Relaxed structures: amorphous SiO2/HfO2 with an oxide layer of 50% Ho and 50% Tc

Each slab has the added oxide between SiO2 below and HfO2 above. Learned potentials melted, quenched and relaxed it. DFT then relaxed only its middle, for up to 12 steps.

A slab (Hf24Ho4O116Si24Tc4), relaxed in r2SCAN:
172
Lattice="10.5 0 0 0 10.5 0 0 0 31" pbc="T T F"
O 3.003 5.303 5.369
O 2.218 7.992 5.403
O 0.328 6.162 5.603
O 0.389 10.054 5.64
O 3.007 0.001 5.932
O 3.948 2.685 5.923
Si 1.937 6.441 5.907
O 8.006 0.011 6.061
O 5.602 4.932 6.149
O 9.13 8.247 6.129
Si 4.059 4.326 6.215
Si 1.809 9.397 6.165
O 8.254 5.712 6.367
Si 9.46 9.825 6.423
Si 9.542 6.713 6.481
Si 3.913 1.186 6.642
O 5.473 0.71 6.798
Si 6.841 5.403 7.147
Si 6.946 0.243 7.304
O 2.064 6.485 7.533
O 3.537 4.511 7.696
O 1.465 8.93 7.728
O 9.767 10.467 7.914
O 6.519 6.773 7.97
O 10.076 6.903 8.007
O 3.166 1.264 8.087
O 7.048 4.171 8.202
O 6.835 9.361 8.174
O 7.665 1.368 8.255
Si 1.074 7.456 8.368
Si 9.141 1.09 8.93
Si 6.793 7.977 9.029
O 5.318 2.251 9.122
O 10.055 2.446 9.165
Si 3.35 4.517 9.3
Si 4.131 1.223 9.418
Si 6.153 3.603 9.431
O 2.173 3.369 9.523
O 5.228 7.864 9.631
O 4.96 10.359 9.711
O 4.886 4.521 9.863
O 1.039 7.475 9.976
Si 0.63 3.313 10.102
O 2.796 5.753 10.159
O 0.28 4.905 10.284
O 8.81 0.509 10.428
O 7.702 7.907 10.353
O 7.256 3.424 10.583
Si 4.741 9.029 10.582
O 3.263 1.347 10.767
Si 1.328 6.074 10.761
O 3.279 9.182 11.268
O 0.599 2.719 11.613
O 1.198 0.203 11.847
Si 2.791 0.182 11.791
Si 7.21 8.142 11.92
O 5.654 8.779 11.946
Si 8.347 0.498 11.994
Si 7.108 3.234 12.186
O 7.164 1.598 12.342
O 1.4 6.215 12.347
O 8.028 9.453 12.421
Si 0.54 1.463 12.624
O 7.134 6.709 12.643
O 5.836 4.166 12.668
O 9.537 1.039 12.935
O 8.146 4.192 13.058
O 3.487 0.393 13.221
Si 6.889 5.257 13.428
Si 1.887 6.876 13.752
O 1.877 8.452 13.763
Ho 4.055 8.772 13.794
O 1.404 1.756 13.988
O 3.438 6.532 14.195
O 0.871 6.088 14.842
O 8.722 7.31 14.841
O 6.389 5.463 14.914
Tc 2.761 1.149 15.162
O 3.921 2.339 15.212
O 5.429 8.096 15.177
O 7.104 0.169 15.297
O 9.69 1.233 15.511
O 3.579 10.144 15.582
Hf 4.801 6.285 15.874
O 2.951 4.768 16.07
Tc 8.157 1.187 16.173
O 7.479 2.784 16.218
Tc 1.32 5.186 16.344
Tc 8.884 7.642 16.487
O 1.88 1.343 16.603
O 0.393 3.823 16.602
O 10.323 8.499 16.695
O 7.58 8.617 17.059
Ho 5.487 9.438 17.091
O 8.823 6.157 17.398
O 5.078 5.029 17.497
O 4.531 7.461 17.46
O 1.277 6.282 17.636
O 5.1 1.041 17.692
O 8.287 0.592 17.797
Ho 5.931 3.097 17.824
O 7.264 4.293 19.12
Hf 4.638 6.216 19.196
O 5.867 9.538 19.206
Ho 1.473 1.263 19.321
O 10.038 2.34 19.4
O 3.419 2.356 19.38
O 2.907 4.982 19.373
O 10.25 4.945 19.507
O 6.599 6.962 19.51
O 10.038 7.422 19.529
O 3.018 7.458 19.541
O 6.668 1.875 19.661
Hf 8.407 5.943 19.697
Hf 4.803 0.781 19.849
O 2.946 10.267 19.806
Hf 8.626 0.984 19.882
Hf 1.333 6.219 19.918
O 10.424 10.335 19.99
O 5.059 4.653 20.654
Hf 3.225 3.633 20.944
Hf 6.491 8.558 20.896
O 8.125 9.842 20.915
Hf 6.714 3.501 20.992
Hf 10.222 3.613 21.029
Hf 9.906 8.698 21.008
Hf 3.276 8.735 21.057
O 1.442 2.253 21.325
O 8.399 4.71 21.324
O 1.426 4.846 21.41
O 4.808 7.359 21.398
O 8.312 7.374 21.436
O 1.333 7.747 21.443
O 4.94 9.931 21.428
O 4.871 2.222 21.498
O 8.489 2.16 21.5
O 3.125 3.355 23.141
O 6.622 3.355 23.137
O 10.123 3.357 23.138
O 3.125 8.602 23.125
O 6.628 8.606 23.124
O 10.132 8.603 23.122
O 3.126 0.827 23.329
O 6.625 0.829 23.332
O 10.128 0.829 23.326
O 3.128 6.073 23.324
O 6.626 6.076 23.317
O 10.127 6.075 23.322
Hf 1.377 1.944 23.62
Hf 4.876 1.944 23.625
Hf 8.377 1.944 23.621
Hf 1.378 7.19 23.605
Hf 4.877 7.192 23.603
Hf 8.377 7.193 23.602
Hf 3.127 4.608 24.723
Hf 6.626 4.611 24.718
Hf 10.125 4.609 24.72
Hf 3.126 9.851 24.712
Hf 6.627 9.853 24.714
Hf 10.128 9.852 24.71
O 1.377 0.496 25.142
O 4.873 0.5 25.147
O 8.38 0.501 25.142
O 1.372 3.31 25.095
O 4.878 3.313 25.098
O 8.374 3.315 25.094
O 1.377 5.753 25.138
O 4.878 5.757 25.138
O 8.374 5.759 25.137
O 1.376 8.554 25.08
O 4.88 8.559 25.076
O 8.379 8.56 25.076

A slab (Hf24Ho4O116Si24Tc4), relaxed in r2SCAN:
172
Lattice="10.5 0 0 0 10.5 0 0 0 31" pbc="T T F"
O 2.867 2.865 5.522
O 5.545 3.432 5.489
O 0.218 3.483 5.484
O 0.972 0.906 5.62
O 7.656 1.917 5.557
O 0.403 8.743 5.677
O 8.999 10.304 5.677
O 10.279 6.094 5.794
O 8.203 4.44 5.893
Si 1.363 2.436 6.011
Si 7.058 3.302 6.105
Si 9.795 4.607 6.244
O 2.228 7.192 6.207
Si 0.024 10.211 6.199
Si 7.805 0.562 6.422
Si 4.264 2.882 6.368
Si 0.621 7.326 6.418
O 6.435 10.212 6.418
O 4.045 9.175 6.667
O 4.459 1.349 6.897
Si 3.308 7.849 7.216
Si 5.028 10.358 7.2
O 4.31 6.599 7.506
O 1.403 2.57 7.632
O 4.238 3.925 7.625
O 6.815 3.069 7.676
O 0.079 10.281 7.836
O 10.083 4.404 7.856
O 8.265 0.832 7.967
O 2.075 5.135 8.037
O 0.199 7.421 8.002
Si 3.682 5.298 8.259
Si 1.043 3.939 8.432
O 2.537 8.238 8.604
O 5.268 10.115 8.779
Si 9.358 0.05 8.888
Si 6.547 3.173 9.266
Si 1.142 7.763 9.267
O 8.64 9.157 9.284
O 6.554 4.784 9.499
O 5.088 2.532 9.655
O 3.921 5.604 9.835
O 1.118 3.617 9.975
O 9.872 0.887 10.165
O 1.266 6.475 10.256
O 7.789 6.907 10.318
O 0.652 8.898 10.32
Si 5.176 9.664 10.326
O 7.502 2.463 10.384
O 4.429 8.232 10.487
Si 7.965 8.489 10.584
Si 7.026 5.577 10.829
O 6.647 9.353 10.937
Si 4.336 6.689 10.983
O 4.493 0.41 11.139
Si 4.601 2.049 11.116
O 3.19 2.788 11.448
Si 1.677 3.386 11.458
O 5.711 6.14 11.629
Si 10.108 1.148 11.742
O 7.816 4.505 11.738
Si 1.625 6.35 11.839
O 8.968 8.621 11.836
Si 0.067 8.809 11.846
O 0.712 2.27 12.069
Si 7.488 2.873 12.062
O 3.186 6.663 12.118
O 5.718 2.539 12.247
O 1.418 4.792 12.256
O 8.741 1.688 12.447
O 0.217 10.302 12.466
O 0.757 7.526 12.591
O 8.031 6.595 13.332
O 7.466 3.175 13.742
O 3.082 3.378 14.13
Ho 5.48 3.243 14.641
O 3.492 0.816 14.713
O 0.877 1.959 14.723
Tc 7.709 6.115 14.897
O 6.157 5.316 15.03
Ho 8.888 2.147 15.066
Tc 2.52 2.136 15.213
O 8.997 5.125 15.511
O 7.746 7.545 15.848
O 1.88 8.405 15.823
O 9.386 0.293 16.187
O 6.88 2.523 16.168
O 4.209 7.048 16.325
O 3.909 3.148 16.374
O 9.907 3.049 16.756
O 1.823 5.785 16.79
O 4.251 9.834 16.805
Tc 2.639 7.328 16.859
O 6.988 9.701 16.881
O 1.941 1.816 17.043
O 9.976 7.017 17.159
Hf 9.136 8.804 17.23
Hf 10.216 5.019 17.53
Hf 10.47 1.219 17.685
Tc 5.584 9.965 17.8
Hf 7.05 3.028 18.109
O 0.128 9.699 18.204
Hf 3.189 3.319 18.28
O 5.617 1.117 18.41
O 8.316 4.568 18.394
O 8.454 1.523 18.488
O 1.284 4.02 18.533
O 2.74 8.032 18.495
O 5.25 3.898 18.603
O 8.383 8.548 19.006
O 5.376 8.831 19.106
O 3.271 5.104 19.511
O 10.262 5.68 19.51
O 3.301 1.776 19.567
O 0.193 1.531 19.716
O 6.934 2.775 20.208
O 6.77 6.076 20.214
Ho 10.474 8.548 20.238
Hf 1.482 5.09 20.447
Hf 8.533 5.175 20.425
Hf 8.614 1.467 20.484
Hf 5.06 5.073 20.463
Hf 3.18 8.48 20.526
Hf 5.301 1.489 20.626
O 6.905 0.225 20.661
O 1.723 9.855 20.673
O 1.691 7.137 20.792
Ho 7.215 8.489 20.827
Hf 1.748 1.434 20.907
O 4.366 6.916 21.145
O 4.553 3.301 21.248
O 9.24 3.385 21.152
O 9.025 7.008 21.215
O 9.334 10.171 21.185
O 4.226 10.284 21.161
O 1.786 3.358 21.274
O 0.353 1.573 22.769
O 5.602 1.572 22.767
O 0.355 5.074 22.77
O 5.605 5.074 22.769
O 0.354 8.573 22.768
O 5.604 8.572 22.769
O 3.075 1.571 22.963
O 8.326 1.571 22.962
O 3.075 5.069 22.964
O 8.327 5.07 22.964
O 3.076 8.568 22.964
O 8.326 8.57 22.964
Hf 4.189 3.319 23.252
Hf 9.441 3.319 23.252
Hf 4.191 6.82 23.253
Hf 9.44 6.821 23.253
Hf 4.189 10.32 23.251
Hf 9.44 10.32 23.251
Hf 1.604 1.569 24.352
Hf 6.853 1.568 24.352
Hf 1.604 5.068 24.355
Hf 6.854 5.068 24.354
Hf 1.604 8.567 24.354
Hf 6.854 8.568 24.352
O 0.308 3.322 24.726
O 5.558 3.322 24.724
O 0.307 6.824 24.728
O 5.557 6.823 24.728
O 0.308 10.322 24.726
O 5.557 10.324 24.725
O 2.75 3.318 24.778
O 8 3.318 24.777
O 2.749 6.816 24.777
O 7.999 6.818 24.776
O 2.749 10.318 24.775
O 7.999 10.318 24.775

A slab (Hf24Ho4O116Si24Tc4), relaxed in r2SCAN:
172
Lattice="10.5 0 0 0 10.5 0 0 0 31" pbc="T T F"
O 1.528 5.65 5.344
O 10.086 7.745 5.444
O 2.357 2.89 5.546
O 7.409 8.107 5.532
O 4.692 8.739 5.485
O 2.846 0.21 5.593
O 0.362 1.265 5.619
O 3.949 4.829 5.969
Si 0.961 7.053 6.026
O 2.122 8.178 5.964
O 8.904 10.155 6.013
Si 1.901 1.433 6.107
Si 2.369 4.428 6.099
O 8.444 2.309 6.245
Si 8.849 8.543 6.165
Si 3.306 9.261 6.191
O 6.804 4.389 6.258
Si 5.981 8.136 6.295
Si 9.491 1.085 6.465
Si 5.364 5.053 6.739
O 5.612 6.641 6.779
Si 8.04 3.655 7.068
O 9.398 4.539 7.32
O 0.579 6.617 7.543
O 1.598 4.3 7.555
O 6.166 9.104 7.603
O 1.927 1.31 7.74
O 8.875 8.168 7.739
O 3.611 9.394 7.791
O 9.86 1.13 8.052
Si 0.256 5.11 8.058
O 5.057 4.369 8.17
O 7.438 3.297 8.545
Si 4.966 9.235 8.682
Si 0.757 1.27 8.857
Si 6.086 3.758 9.297
Si 8.767 8.065 9.321
O 8.055 6.628 9.504
O 4.996 0.076 9.566
O 1.02 10.393 9.63
O 0.209 5.168 9.671
O 5.066 7.977 9.729
O 0.445 2.439 9.9
O 10.267 8.071 9.921
O 5.221 2.605 9.982
O 7.939 9.188 10.168
O 6.7 4.631 10.511
Si 0.835 9.108 10.538
Si 5.361 1.176 10.682
O 2.25 8.411 10.804
Si 7.649 5.878 10.88
O 6.898 0.904 11.135
Si 0.145 5.33 11.29
Si 5.346 7.726 11.329
Si 0.539 2.377 11.514
Si 7.289 9.877 11.497
O 1.943 1.643 11.75
O 9.069 5.657 11.664
O 6.637 6.814 11.706
O 1.288 6.303 11.927
O 5.892 9.153 11.938
O 4.446 1.149 12.011
O 0.404 3.892 12.013
O 4.034 7.054 11.995
O 0.297 9.524 11.999
Si 2.452 7.471 12.134
O 9.915 1.49 12.305
Si 3.204 1.867 12.741
O 8.329 9.922 12.739
Si 9.854 10.456 12.871
O 3.283 3.399 13.164
O 2.29 8.256 13.522
O 2.773 1.144 14.166
O 10.363 10.379 14.42
O 0.715 4.763 14.991
O 6.71 8.048 15.005
Ho 2.117 9.748 14.973
Ho 2.466 3.236 15.096
O 4.526 9.698 15.334
O 7.226 0.2 15.393
O 8.728 3.273 15.403
O 4.754 2.958 15.494
O 8.832 6.037 15.46
Tc 9.697 4.661 15.824
Tc 6.152 9.398 15.803
Ho 9.288 1.094 15.879
O 4.438 6.838 15.899
O 0.695 2.154 15.994
O 1.864 7.696 16.253
Tc 3.191 6.93 17.008
O 3.083 2.607 17.198
Tc 4.997 2.813 17.202
O 5.941 1.43 17.418
O 6.002 4.212 17.406
O 2.793 5.283 17.433
O 2.447 10.358 17.417
O 9.994 4.638 17.521
O 6.234 9.131 17.528
O 10.083 0.344 17.677
Hf 1.369 1.494 17.742
O 3.697 7.984 18.3
O 4.526 2.999 19.142
O 1.169 3.099 19.213
O 1.038 8.54 19.345
O 8.328 3.228 19.39
O 8.258 8.582 19.377
O 4.652 0.141 19.488
O 8.112 0.572 19.466
O 4.542 5.636 19.497
O 8.298 5.81 19.464
Hf 2.783 9.684 19.474
O 1.246 0.554 19.607
Ho 6.498 4.464 19.625
O 1.182 5.683 19.557
Hf 6.565 9.805 19.587
Hf 2.865 4.466 19.719
Hf 9.877 9.775 19.667
Hf 9.897 4.494 19.753
O 6.177 8.187 20.702
Hf 4.659 1.676 20.937
Hf 8.171 7.146 20.91
Hf 1.125 7.164 20.939
O 3.044 8.188 20.879
Hf 8.178 1.923 20.96
Hf 4.641 6.912 21.033
Hf 1.19 1.923 21.076
O 6.337 2.873 21.096
O 2.963 2.998 21.135
O 9.908 8.279 21.208
O 9.996 3.062 21.251
O 2.923 0.433 21.412
O 6.413 0.381 21.402
O 9.909 0.492 21.375
O 2.885 5.664 21.449
O 9.911 5.756 21.426
O 6.439 5.773 21.452
O 1.162 1.608 23.089
O 4.663 1.607 23.091
O 8.165 1.609 23.09
O 1.165 6.856 23.089
O 4.664 6.857 23.086
O 8.163 6.859 23.088
O 1.167 4.33 23.285
O 4.666 4.33 23.286
O 8.165 4.332 23.284
O 1.17 9.581 23.287
O 4.666 9.58 23.286
O 8.165 9.582 23.285
Hf 2.918 0.195 23.576
Hf 6.416 0.196 23.575
Hf 9.918 0.195 23.573
Hf 2.916 5.445 23.573
Hf 6.416 5.445 23.572
Hf 9.916 5.445 23.571
Hf 1.166 2.858 24.674
Hf 4.666 2.86 24.675
Hf 8.166 2.86 24.674
Hf 1.167 8.108 24.673
Hf 4.665 8.107 24.673
Hf 8.165 8.109 24.673
O 2.914 1.567 25.046
O 6.416 1.567 25.046
O 9.916 1.563 25.046
O 2.918 6.816 25.043
O 6.414 6.816 25.043
O 9.915 6.813 25.043
O 2.916 4.008 25.103
O 6.416 4.007 25.1
O 9.916 4.005 25.096
O 2.917 9.257 25.105
O 6.416 9.256 25.101
O 9.916 9.253 25.096

A slab (Hf24Ho4O116Si24Tc4), relaxed in r2SCAN:
172
Lattice="10.5 0 0 0 10.5 0 0 0 31" pbc="T T F"
O 2.196 9.582 5.317
O 3.457 1.497 5.456
O 4.907 9.695 5.476
O 2.229 6.995 5.602
O 3.56 4.339 5.699
O 10.252 8.343 5.833
Si 3.481 10.419 5.888
Si 1.383 8.343 6.036
O 7.583 8.795 6.087
Si 3.714 2.834 6.386
Si 2.72 5.62 6.366
O 10.402 2.577 6.597
Si 6.082 9.27 6.552
O 9.355 0.16 6.672
O 1.267 4.969 6.687
Si 9.071 9.065 6.743
O 5.261 2.635 6.907
O 6.335 0.138 7.367
Si 0.986 3.529 7.361
O 5.471 8.047 7.416
Si 9.438 1.567 7.453
O 2.467 2.821 7.483
O 3.37 10.364 7.528
O 7.912 2.169 7.606
O 3.667 6.087 7.612
O 1.453 8.596 7.642
Si 6.341 1.71 7.723
O 7.342 6.456 7.677
O 9.073 8.654 8.332
Si 4.519 7.212 8.425
Si 2.511 9.425 8.546
Si 8.288 7.28 8.623
O 0.241 3.894 8.734
O 10.253 1.353 8.847
O 9.43 6.233 9.073
O 3.45 8.221 9.136
O 5.958 1.64 9.314
O 5.098 6.454 9.726
Si 10.309 2.722 9.796
O 2.205 10.282 9.841
O 7.338 7.874 9.89
O 8.916 3.481 10.191
Si 8.89 5.124 10.242
Si 6.434 6.667 10.547
O 7.291 5.333 10.56
Si 5.997 0.813 10.673
O 5.45 9.755 10.931
O 7.534 0.323 11.124
O 0.705 2.53 11.105
O 9.633 5.587 11.578
Ho 3.074 9.54 11.585
O 5.101 1.696 11.667
Tc 7.213 9.092 11.843
O 8.962 8.55 11.851
O 6.273 7.425 12
O 1.128 9.023 12.042
O 2.809 2.597 12.574
Si 1.236 3.001 12.59
O 1.2 4.625 12.752
Si 10.369 8.48 12.785
O 3.684 7.804 12.934
Si 4.219 1.983 12.996
Si 10.34 5.48 13.017
O 0.126 7.022 13.399
O 7.013 9.401 13.441
O 3.854 0.454 13.569
O 0.343 2.356 13.753
O 5.09 2.871 13.995
O 9.918 9.417 14.034
O 9.476 4.809 14.184
O 7.662 2.67 14.486
O 4.006 5.487 14.452
Tc 3.962 7.156 14.516
O 1.768 10.355 14.655
Si 6.202 2.297 15.047
Si 3.215 0.427 15.141
O 6.036 0.718 15.139
Hf 9.446 3.066 15.118
Si 0.282 10.172 15.122
O 5.431 7.771 15.204
O 2.654 7.62 15.524
O 9.848 0.895 15.74
O 3.163 1.852 15.813
O 0.709 4.2 16.285
O 3.8 9.873 16.251
Ho 6.077 9.675 16.505
O 5.874 2.862 16.56
O 0.299 9.426 16.632
O 8.14 9.619 16.912
O 8.679 3.258 16.992
Si 9.475 10.398 17.086
O 6.446 5.375 17.253
O 8.722 6.924 17.326
O 2.066 6.298 17.57
Tc 1.392 4.753 17.739
Ho 2.455 8.762 17.737
Ho 4.056 1.833 17.798
O 6.111 7.868 18.011
Hf 7.077 3.496 18.074
Tc 7.274 6.64 18.134
O 2.599 3.638 18.231
O 5.786 0.515 18.258
O 9.715 0.721 18.383
O 2.451 0.285 18.528
O 0.177 4.887 18.982
O 5.348 3.192 19.259
O 7.779 5.155 19.302
O 3.656 8.082 19.349
O 7.783 2.443 19.817
O 0.509 7.543 19.765
O 7.862 7.517 19.818
O 0.704 2.32 20.063
Hf 6.083 0.92 20.176
Hf 9.518 6.326 20.172
Hf 9.451 1.152 20.276
O 4.061 1.486 20.3
Hf 2.151 0.804 20.423
O 7.921 10.396 20.705
O 0.291 10.287 20.872
O 5.603 9.652 21.036
O 2.644 4.451 21.05
Hf 4.095 8.218 21.234
Hf 4.369 3.414 21.262
O 9.554 4.763 21.428
O 2.645 9.663 21.433
Hf 0.932 3.612 21.548
Hf 0.904 8.485 21.499
Hf 7.374 8.612 21.497
Hf 7.646 3.652 21.573
O 5.951 4.606 21.55
O 6.103 2.103 21.926
O 5.895 7.344 21.946
O 9.409 7.556 21.881
O 2.336 2.125 22.049
O 9.357 2.226 22.016
O 2.422 7.218 21.981
O 0.684 3.309 23.615
O 4.183 3.308 23.616
O 7.686 3.31 23.615
O 0.684 8.558 23.597
O 4.181 8.556 23.596
O 7.683 8.557 23.599
O 0.686 0.786 23.806
O 4.188 0.784 23.805
O 7.687 0.786 23.807
O 0.684 6.031 23.798
O 4.186 6.032 23.799
O 7.685 6.031 23.798
Hf 2.437 1.9 24.101
Hf 5.936 1.9 24.102
Hf 9.436 1.902 24.101
Hf 2.435 7.149 24.081
Hf 5.936 7.148 24.081
Hf 9.436 7.147 24.081
Hf 0.685 4.567 25.194
Hf 4.185 4.569 25.195
Hf 7.685 4.568 25.196
Hf 0.686 9.811 25.184
Hf 4.186 9.81 25.184
Hf 7.687 9.811 25.186
O 2.437 8.523 25.55
O 5.934 8.522 25.548
O 9.438 8.521 25.549
O 2.437 0.461 25.621
O 5.938 0.461 25.623
O 9.436 0.46 25.623
O 2.433 3.276 25.57
O 5.935 3.276 25.57
O 9.434 3.276 25.57
O 2.434 5.717 25.615
O 5.935 5.718 25.617
O 9.435 5.717 25.616

A slab (Hf24Ho4O116Si24Tc4), relaxed in r2SCAN:
172
Lattice="10.5 0 0 0 10.5 0 0 0 31" pbc="T T F"
O 2.8 1.732 5.262
O 3.78 4.45 5.355
O 2.109 9.531 5.494
O 5.702 6.305 5.61
O 2.849 6.98 5.687
Si 3.501 2.99 6.044
Si 4.111 5.93 6.006
O 8.087 7.658 6.08
Si 2.239 0.499 6.192
Si 1.842 8.138 6.336
O 0.204 7.961 6.392
O 4.866 2.257 6.534
O 8.111 5.045 6.483
Si 7.133 6.383 6.482
O 0.777 1.049 6.619
O 9.102 10.183 6.597
Si 9.228 8.556 6.85
O 8.94 2.442 6.907
Si 9.775 1.052 7.207
O 2.535 3.349 7.309
O 3.264 0.193 7.474
Si 8.142 3.76 7.508
O 4.159 5.885 7.63
O 6.579 3.515 7.786
O 2.259 8.384 7.905
Si 5.511 2.351 8.008
O 6.653 6.576 8.024
O 4.837 8.443 8.038
O 8.918 8.432 8.44
Si 3.508 9.333 8.368
Si 5.133 6.892 8.473
O 6.283 1.079 8.654
O 9.939 0.973 8.826
Si 2.794 3.078 8.878
O 8.663 4.085 9.019
O 4.367 2.756 9.077
O 1.909 1.829 9.416
O 3.085 9.988 9.767
Si 9.575 7.769 9.864
O 2.513 4.228 9.977
O 4.912 6.804 10.032
O 8.762 6.421 10.093
O 0.717 7.447 10.063
Si 6.441 0.576 10.212
O 7.999 0.159 10.349
Si 1.945 0.499 10.298
Si 9.547 0.685 10.351
Si 8.349 4.888 10.382
O 0.485 10.343 10.531
O 6.84 4.719 10.842
O 5.418 9.82 10.792
O 6.019 1.745 11.188
O 9.256 8.664 11.211
Si 1.653 7.335 11.418
O 9.599 1.788 11.541
O 2.948 8.381 11.537
O 9.312 4.338 11.574
Si 2.792 4.416 11.564
O 2.447 0.756 11.832
O 2.438 5.976 11.766
Ho 5.58 6.013 11.842
O 4.306 4.205 12.154
Tc 4.325 9.47 12.318
Si 9.108 3.03 12.506
O 1.862 3.461 12.462
O 0.613 7.514 12.653
Si 9.962 8.66 12.689
Ho 5.644 2.562 12.994
O 5.206 8.207 12.983
O 5.007 0.368 13.093
O 0.292 10.007 13.086
Si 1.739 0.204 13.226
O 7.687 2.858 13.21
O 7.067 6.322 13.372
O 2.926 9.677 13.648
O 8.792 8.394 13.75
O 10.147 3.227 13.78
Si 1.283 3.067 13.921
O 1.64 1.489 14.192
Si 7.928 7.154 14.397
O 9.448 0.604 14.992
O 1.647 3.994 15.161
O 9.051 6.291 15.258
O 1.382 8.43 15.336
O 4.272 2.254 15.438
O 6.875 1.162 15.674
O 7.115 7.741 15.719
Ho 10.254 4.661 15.952
O 4.226 10.069 16.073
Tc 8.498 1.29 16.167
O 8.953 2.953 16.416
Tc 4.083 1.11 16.698
Tc 1.124 7.983 16.923
O 1.448 6.285 17.021
Hf 8.309 7.211 17.2
O 9.921 8.407 17.227
O 8.829 0.422 17.631
O 2.581 1.221 17.6
O 9.254 5.558 17.706
O 5.303 1.345 17.933
O 2.147 8.944 17.876
O 7.501 7.047 19.039
O 0.327 1.629 19.438
O 3.744 7.051 19.434
O 3.777 4.417 19.484
O 0.479 6.939 19.498
O 7.407 9.655 19.523
Hf 1.962 0.323 19.6
O 7.462 1.681 19.573
O 0.485 4.415 19.561
O 7.489 4.476 19.6
O 0.287 9.654 19.572
O 3.946 10.02 19.596
Ho 5.612 5.734 19.674
Hf 5.822 0.414 19.81
Hf 9.252 5.602 19.779
Hf 9.14 0.504 19.856
Hf 2.164 5.798 19.91
O 2.378 1.932 20.802
O 5.457 1.979 20.987
Hf 0.446 3.014 20.987
Hf 7.418 3.106 21.028
Hf 7.415 8.31 21.028
Hf 3.895 8.398 20.976
Hf 3.901 3.252 21.097
O 5.684 7.278 21.138
Hf 0.376 8.287 21.057
O 9.088 7.135 21.175
O 9.194 1.93 21.325
O 2.168 7.192 21.39
O 2.099 9.722 21.401
O 9.222 4.407 21.489
O 2.148 4.463 21.536
O 5.644 4.464 21.508
O 5.705 9.75 21.509
O 9.123 9.695 21.508
O 0.405 3.306 23.165
O 3.906 3.305 23.162
O 7.406 3.304 23.164
O 0.405 8.556 23.162
O 3.906 8.554 23.163
O 7.405 8.555 23.163
O 0.406 0.583 23.359
O 3.906 0.581 23.358
O 7.406 0.582 23.36
O 0.407 5.834 23.356
O 3.906 5.832 23.36
O 7.407 5.831 23.36
Hf 2.155 4.72 23.647
Hf 5.656 4.72 23.647
Hf 9.156 4.719 23.647
Hf 2.155 9.97 23.644
Hf 5.656 9.969 23.647
Hf 9.155 9.971 23.647
Hf 0.406 2.055 24.748
Hf 3.906 2.055 24.746
Hf 7.406 2.057 24.748
Hf 0.406 7.304 24.745
Hf 3.906 7.306 24.747
Hf 7.407 7.304 24.747
O 2.159 3.35 25.119
O 5.652 3.35 25.12
O 9.153 3.351 25.122
O 2.154 8.6 25.118
O 5.655 8.6 25.12
O 9.155 8.6 25.12
O 2.155 0.909 25.17
O 5.656 0.909 25.171
O 9.156 0.911 25.172
O 2.155 6.159 25.172
O 5.657 6.159 25.172
O 9.158 6.159 25.172
